Relaxed structures from a DFT study of interstitial H near the interface of amorphous Al2O3 on amorphous InGa3Zn2O8

They can include metastable forms and reference structures, such as a clean host or a free molecule. Learned potentials proposed many of the starting structures, and made any amorphous part.

A periodic cell (Al104Ga60HIn20O316Zn40, charge +1), relaxed in HSE06:
541
Lattice="11 11 0 -11 11 0 0 0 25.3497" pbc="T T T"
Ga -2.628 3.95 0.215
O -3.136 9.366 0.205
O 7.873 9.358 0.23
O 0.287 9.916 0.275
Ga -2.66 14.942 0.28
O 0.287 20.899 0.283
In 2.54 3.893 0.383
In 2.537 14.889 0.402
O -5.425 7.184 0.603
Zn -3.495 11.297 0.634
O 5.626 7.184 0.726
Zn 7.556 11.307 0.706
Zn -7.4 11.681 0.672
Zn 3.613 11.675 0.692
Ga -1.416 9.097 0.927
Ga -5.461 16.235 0.947
Ga 5.543 16.238 0.934
Ga -1.412 20.079 0.932
Ga 3.437 7.331 0.983
Ga 3.45 18.327 0.989
O -2.054 5.506 1.129
O 3.685 5.463 1.107
O -2.041 16.496 1.127
O 3.687 16.457 1.122
In -0.02 6.192 1.235
O 1.512 7.719 1.178
O -5.192 14.184 1.186
O 5.812 14.191 1.188
O 1.525 18.722 1.192
In -0.007 17.196 1.262
O -2.011 2.869 1.587
Zn -0.063 2.883 1.649
O -2.002 13.854 1.611
O 0.353 0.996 1.732
O -7.705 10.112 1.73
O -8.015 13.309 1.663
O 2.988 13.303 1.676
Zn -0.054 13.893 1.677
O 3.28 10.121 1.758
O 0.354 12.009 1.753
Zn -9.55 9.701 1.896
Zn 1.437 9.688 1.896
O -2.015 10.549 2.128
O 8.986 10.539 2.144
O 6.286 11.347 2.187
O -4.718 11.355 2.16
O 0.736 4.486 2.341
O -1.121 7.805 2.323
O -1.127 18.79 2.329
O 0.753 15.491 2.352
Ga -4.955 13.093 2.612
Ga 6.054 13.094 2.605
O -7.046 7.814 2.744
O 3.929 7.809 2.749
O -5.011 5.534 2.761
Zn -2.694 6.427 2.754
O -5.013 16.501 2.785
Zn -2.699 17.384 2.78
O -3.76 8.02 3.035
O 7.252 7.985 3.111
Ga -0.72 11.394 3.137
Ga 10.298 11.386 3.128
Zn -2.32 3.68 3.265
Ga -5.374 7.299 3.341
Ga 5.611 7.281 3.309
Zn -2.28 14.605 3.333
Ga -7.134 9.883 3.442
In -3.706 10.022 3.445
Ga -8.171 13.022 3.446
Ga 3.845 9.881 3.468
In 7.283 9.995 3.466
Ga 2.829 13.016 3.457
O 0.368 9.849 3.592
O 0.377 20.84 3.592
O 4.658 13.539 3.842
O 0.944 6.733 3.894
O -3.727 13.412 3.949
O 7.292 13.442 3.923
O -6.345 13.53 3.864
Zn -6.216 15.566 3.922
Zn 4.77 15.576 3.871
O 0.946 17.735 3.891
Ga -0.291 8.088 3.96
Ga -0.293 19.085 3.962
Ga 1.261 4.819 4.074
O -8.13 11.355 4.115
Ga 1.273 15.826 4.089
O 2.865 11.361 4.152
O -0.993 1.822 4.285
O -2.32 5.249 4.289
Zn 2.803 7.13 4.287
O -1.018 12.852 4.287
O -2.314 16.208 4.31
Zn 2.801 18.147 4.277
O 5.416 9.747 4.393
O -5.566 9.762 4.372
O 1.763 2.954 4.568
O 1.775 13.966 4.574
O 3.102 5.205 4.666
O 3.114 16.23 4.653
O -2.376 10.665 4.948
O -8.018 8.918 4.998
O 2.945 8.914 5.008
O 8.603 10.662 4.954
O 5.125 7.204 5.139
Zn -9.383 10.327 5.107
Zn 1.59 10.337 5.123
O -5.82 7.226 5.154
Ga -2.72 12.494 5.241
Ga 8.301 12.51 5.2
O -0.982 8.019 5.627
Ga -5.542 13.424 5.585
Ga 5.463 13.453 5.553
O -5.111 15.235 5.636
O 5.89 15.254 5.589
O -0.977 19.018 5.63
O 0.52 4.691 5.812
O 0.518 15.692 5.825
Zn -0.311 2.91 5.86
Zn -0.343 13.922 5.897
Ga 4.595 8.829 5.961
Ga -6.361 8.859 5.955
O 6.631 12.16 6.105
In -3.214 4.976 6.183
O -4.37 12.139 6.157
In -3.212 15.957 6.212
Zn 4.793 5.857 6.418
Zn 4.781 16.847 6.379
O -2.258 2.851 6.488
In 2.44 3.857 6.512
O -2.274 13.836 6.522
In 2.416 14.831 6.527
Zn -0.26 6.333 6.561
Zn -0.262 17.334 6.592
In -1.91 9.556 6.707
In 9.09 9.553 6.696
O 0.561 10.282 6.703
O 4.034 13.423 6.73
O 0.637 21.293 6.713
O -6.97 13.425 6.767
O -6.462 10.433 6.995
O 4.514 10.423 6.982
O -3.93 9.153 7.216
O 7.075 9.167 7.24
Ga 6.282 10.807 7.343
O 0.951 2.48 7.444
O -1.828 5.726 7.439
O 1.306 7.052 7.484
Ga -4.697 10.801 7.456
O 0.92 13.453 7.455
O -1.826 16.706 7.465
O 1.318 18.057 7.482
O -4.703 5.982 7.622
O 3.614 5.082 7.742
O -6.783 8.032 7.744
Zn -9.462 11.632 7.724
O 3.62 16.062 7.708
O -4.709 17.003 7.662
O 4.202 8.029 7.767
Ga 0.835 8.742 7.788
Zn 1.469 11.586 7.778
Ga 0.871 19.755 7.795
O -2.193 11.225 8.123
O 8.876 11.251 8.064
Ga 4.425 12.89 8.437
O -0.89 19.831 8.444
O -0.908 8.825 8.476
Ga -6.553 12.893 8.484
In -3.034 13.18 8.511
In 8.022 13.184 8.464
Zn 2.847 6.688 8.705
In -4.838 7.792 8.739
Ga -7.141 9.761 8.657
Ga 3.842 9.763 8.657
O 6.106 12.131 8.685
Zn 2.894 17.697 8.662
In 6.151 7.813 8.781
O -4.896 12.137 8.755
O 2.023 9.503 8.917
O -7.871 11.711 8.881
O 3.123 11.72 8.887
Ga -5.585 15.826 8.947
Ga 5.428 15.801 8.902
O -3.892 3.961 9.032
O -8.944 9.449 8.973
O -3.911 14.984 9.08
Ga 0.365 2.724 9.213
Zn -2.203 5.057 9.171
Ga 0.322 13.71 9.23
Zn -2.243 16.094 9.226
O -1.36 3.189 9.519
O -1.408 14.168 9.534
O -5.525 9.663 9.614
O 5.439 9.669 9.646
O 4.473 14.272 9.638
O 0.252 0.87 9.715
O 0.22 11.847 9.714
O -6.538 14.293 9.668
Ga -1.446 10.919 9.824
Ga 9.591 10.936 9.771
O 1.592 14.923 9.803
O 1.579 3.951 9.859
O -6.173 6.271 9.904
Ga -1.538 7.888 9.912
Ga -1.521 18.887 9.876
O 4.827 6.297 9.971
O -3.266 7.337 9.985
O -3.238 18.296 9.971
Zn -9.088 11.025 10.349
O -0.94 17.22 10.332
O -1.013 6.194 10.376
Zn 1.897 11.03 10.369
O 8.199 11.985 10.543
O 2.041 6.905 10.638
Zn 6.274 11.219 10.555
O 2.169 17.897 10.629
O -2.82 11.941 10.65
Ga 3.061 3.368 10.841
Ga 3.057 14.306 10.803
Zn -4.633 10.901 10.88
O -1.22 20.456 10.942
O -1.251 9.436 11.006
In 0.756 16.41 11.105
In 0.682 5.391 11.197
O -8.015 9.849 11.386
O 2.935 9.789 11.362
O 2.412 12.735 11.528
O -8.548 12.763 11.543
Zn -3.109 6.169 11.614
In -1.86 2.558 11.663
In -1.905 13.571 11.68
Zn -3.175 17.299 11.74
Ga 4.392 17.282 11.698
Ga 4.431 6.367 11.775
Ga 2.158 8.264 11.907
O -0.05 14.534 11.937
Ga 2.24 19.292 11.868
O 3.506 15.618 12.027
O -0.025 3.529 12.06
O -2.82 4.354 12.133
O 3.559 4.67 12.06
O 5.307 12 12.064
O -2.813 15.441 12.178
O -4.922 6.52 12.395
O 6.07 6.899 12.432
O -5.65 11.877 12.389
Zn 3.669 11.129 12.535
Zn -7.439 11.243 12.596
O -4.407 9.609 12.658
O -0.732 1.084 12.792
Ga 1.03 1.593 12.786
Ga 1.08 12.548 12.843
Ga -1.139 20.084 12.776
O -7.445 7.468 12.933
Ga -1.211 9.038 12.854
O -0.71 12.13 12.876
O 0.647 19.316 12.932
O 3.48 7.469 12.978
O -2.445 7.65 12.98
O 0.595 8.333 13.007
O -2.505 18.839 12.951
H -5.068 10.159 13.087
O 0.675 16.632 13.214
O 0.602 5.655 13.298
Ga -4.256 7.915 13.378
Ga 6.177 12.824 13.416
Ga 6.739 8.247 13.538
O -9.131 11.092 13.55
O 1.979 11.087 13.548
Ga -4.813 12.885 13.633
O 8.013 13.067 13.632
Al 0.071 15.06 13.629
O -2.967 13.128 13.714
O 5.986 14.628 13.714
Al -3.198 4.072 13.832
Al 0.1 4.068 13.823
Zn 4.12 4.173 13.799
O 6.566 10.037 13.794
O -5.003 14.695 13.757
Zn 4.137 15.158 13.758
Al -3.157 15.103 13.879
O 1.343 2.83 14.056
O 1.293 13.877 14.069
Al 0.734 18.043 14.196
Al 0.671 7.071 14.28
O 9.72 10.044 14.335
O -1.377 10.021 14.415
O -1.499 4.016 14.591
Ga -1.557 11.967 14.612
Ga 9.424 11.963 14.552
O -1.402 15.123 14.578
O -3.511 5.618 14.786
Al -7.252 7.51 14.77
Al 3.724 7.512 14.821
O -3.487 16.601 14.861
O 4.209 5.741 15.033
O -5.205 7.684 15.012
O 4.232 16.731 15.012
O 5.818 7.636 15.117
O -7.668 9.306 15.072
O 3.395 9.311 15.093
O 5.52 12.346 15.134
Al -9.029 10.504 15.179
Al 2.04 10.494 15.177
O 2.106 17.788 15.216
O -0.645 18.313 15.215
O 2.074 6.823 15.257
Al 6.493 10.842 15.33
O -5.501 12.509 15.347
O -0.673 7.308 15.355
O 3.264 3.499 15.539
O 3.315 14.454 15.501
Al -5.112 5.807 15.63
Al -2.241 6.519 15.737
Al -5.125 16.847 15.662
Al -2.174 17.528 15.708
Al 1.45 2.529 15.831
Al 1.487 13.54 15.845
Al -1.021 20.018 15.777
O -0.459 1.917 15.863
O 0.788 4.314 15.916
Al 2.49 5.166 15.868
Al -1.053 9.027 15.931
O 8.1 11.346 15.916
O -0.434 12.951 15.909
Al 2.582 16.148 15.878
O 0.672 9.704 16.032
O -2.857 11.46 16.026
O -2.718 8.246 16.113
O -8.706 11.986 16.067
O 2.328 11.99 16.052
O 0.883 15.308 16.125
O -2.65 19.256 16.091
O 0.635 20.692 16.082
Al 4.822 13.708 16.159
Al -6.265 13.873 16.304
Al -1.147 3.585 16.376
Al -4.597 11.405 16.365
Al -1.015 14.706 16.367
O -5.29 9.845 16.497
O 5.779 9.804 16.537
O 5.851 15.143 16.483
O -5.168 15.226 16.583
Al -4.392 8.268 16.719
Al 4.114 9.349 16.735
Al -6.959 9.36 16.71
Al 6.684 8.25 16.752
O -2.738 14.062 16.82
O -1.985 5.194 16.921
O -2.848 2.862 16.952
O 4.076 7.638 16.999
O -6.883 7.658 16.986
O -1.858 16.307 16.954
O -4.285 6.424 17.146
O -4.206 17.426 17.195
Al -3.567 15.548 17.331
Al -3.625 4.402 17.351
Al 8.06 12.201 17.474
Al -2.687 12.484 17.495
O 2.619 5.325 17.609
O -8.092 10.213 17.627
O 2.945 10.206 17.611
O 2.72 16.336 17.616
O -6.715 13.02 17.734
O 4.41 12.958 17.662
O 1.58 2.596 17.784
Al 1.185 9.648 17.765
O 1.665 13.567 17.815
Al 1.145 20.633 17.829
Al -8.296 12.042 17.949
Al 2.786 12.037 17.916
O -4.352 12.064 17.991
O -0.728 9.169 18.12
O -0.63 3.499 18.208
Al 2.917 6.992 18.152
O 1.464 7.983 18.226
O -0.569 14.51 18.23
Al 2.963 17.999 18.156
Al 1.244 4.364 18.342
O 6.635 11.618 18.338
Al 1.282 15.383 18.263
O 1.51 18.969 18.252
O -0.661 20.136 18.298
O -4.127 8.542 18.474
O 6.965 8.566 18.478
O 9.446 11.83 18.506
Al -0.013 1.841 18.565
O 0.186 5.763 18.593
O 1.004 11.227 18.605
O -10.019 11.259 18.611
O -1.476 11.929 18.585
Al 0.1 12.869 18.591
O 0.243 16.777 18.631
Al -1.466 5.092 18.948
Al -3.692 6.828 18.907
Al -0.183 7.471 18.955
Al -1.412 16.102 18.97
Al -3.638 17.867 18.965
Al -0.147 18.471 19.022
O -3.429 4.811 19.061
O -1.944 6.894 19.061
O -3.366 15.784 19.076
Al -5.765 12.597 19.204
Al 5.24 12.559 19.208
O -1.904 17.888 19.153
Al 6.475 10.076 19.4
Al -1.403 10.314 19.359
Al 9.538 10.28 19.408
O -6.316 9.273 19.644
O 4.828 9.354 19.653
O -7.527 11.911 19.69
O 3.511 11.93 19.66
O 3.55 6.809 19.767
Al -4.578 9.737 19.755
O 3.541 17.777 19.794
O 1.962 4.271 20.064
O -4.957 6.442 20.108
O 6.056 6.433 20.084
O 6.077 13.909 20.127
O 1.97 15.253 20.051
O -2.884 10.113 20.212
O -4.934 13.891 20.189
O 0.541 1.935 20.274
O 8.04 10.089 20.261
O 0.61 12.902 20.295
O -5.082 11.424 20.405
Al -9.963 11.188 20.507
Al 1.114 11.157 20.495
Al -4.755 15.685 20.521
Al 6.234 15.696 20.524
Al -6.094 7.761 20.642
Al 5.001 7.827 20.636
O -8.906 9.722 20.587
O 2.218 9.747 20.602
Al -7.245 10.409 20.638
O 5.81 11.469 20.629
O -1.145 4.732 20.671
O 0.265 7.526 20.672
Al 3.895 10.476 20.681
O -1.102 15.727 20.692
Al 3.029 5.511 20.816
O -0.439 10.354 20.802
Al 3.019 16.466 20.817
O 0.257 18.486 20.753
O -0.515 21.404 20.847
Al 1.394 3.067 21.249
Al 1.442 14.05 21.249
O -4.604 8.732 21.348
O 4.458 4.614 21.381
O 4.458 15.578 21.371
Al 0.12 5.856 21.521
Al 1.816 8.162 21.535
Al -4.281 12.709 21.513
Al 6.676 12.818 21.477
O 6.344 8.565 21.62
Al 0.155 16.805 21.567
Al 1.786 19.146 21.568
O 1.878 6.266 21.911
O -7.341 8.248 21.895
O 3.686 8.189 21.884
Al 7.703 9.547 21.913
Al -3.231 9.667 21.911
O 1.913 17.246 21.944
O -3.714 4.867 22.019
O 8.352 13.336 21.979
O -2.623 13.396 21.954
O -3.723 15.906 22.035
Al -2.029 4.203 22.14
Al -2.05 15.248 22.111
O -9.889 11.414 22.294
O 1.137 11.406 22.293
O 2.803 13.447 22.261
O -8.231 13.478 22.253
O 0.477 4.003 22.387
O -6.99 10.963 22.408
O 0.547 14.992 22.405
O 4.026 10.928 22.488
Al -0.254 10.228 22.617
Al -6.756 14.385 22.635
Al -0.286 21.185 22.628
O -3.912 11.142 22.714
Al 4.245 14.385 22.658
O -1.803 20.024 22.732
O -1.121 6.073 22.764
O -1.794 9.123 22.767
O -5.284 13.43 22.827
O 5.729 13.449 22.844
O -1.12 16.947 22.849
O 7.207 11.082 22.863
O 0.906 8.842 23.043
Al -8.413 11.849 23.03
Al 2.604 11.827 23.057
O 0.907 19.836 23.064
O -5.871 6.449 23.251
Al -4.325 5.779 23.413
Al -4.353 16.784 23.444
O 5.075 6.395 23.455
Al -1.649 7.508 23.546
Al -6.721 7.917 23.486
Al 4.298 7.922 23.485
Al -5.547 10.836 23.469
Al 5.481 10.805 23.529
Al 8.527 12.344 23.463
Al -2.206 12.772 23.572
Al -1.661 18.447 23.567
O -1.675 3.797 23.939
O 10.031 11.47 23.888
O -0.909 11.588 23.903
O -1.652 14.606 23.939
O -3.339 7.15 23.976
O -5.506 9.151 24.039
O -3.337 18.113 24.038
Al 0.09 3.981 24.066
Al 0.119 15.001 24.072
O 5.471 9.146 24.151
O -6.87 14.478 24.401
O 4.134 14.504 24.414
O 2.969 8.04 24.64
O 2.967 19.016 24.64
O -8.826 11.561 24.685
O 2.182 11.573 24.709
Al -5.228 13.579 24.746
O -4.301 4.617 24.813
Al 1.136 8.407 24.784
Al 5.781 13.588 24.764
O -4.28 15.597 24.824
Al 1.133 19.393 24.8
O -5.82 11.847 24.886
O 5.181 11.866 24.902
O -3.415 12.931 24.861
O 7.593 12.908 24.863
O 0.977 5.154 25.011
O -0.654 7.725 24.995
Al -4.344 8.21 25.016
O 0.979 16.184 25.019
O -0.646 18.701 24.999
O 0.572 2.598 25.056
Al 6.66 8.191 25.069
O 0.617 13.636 25.089
Al 0.461 0.756 25.219
Al 0.483 11.778 25.247
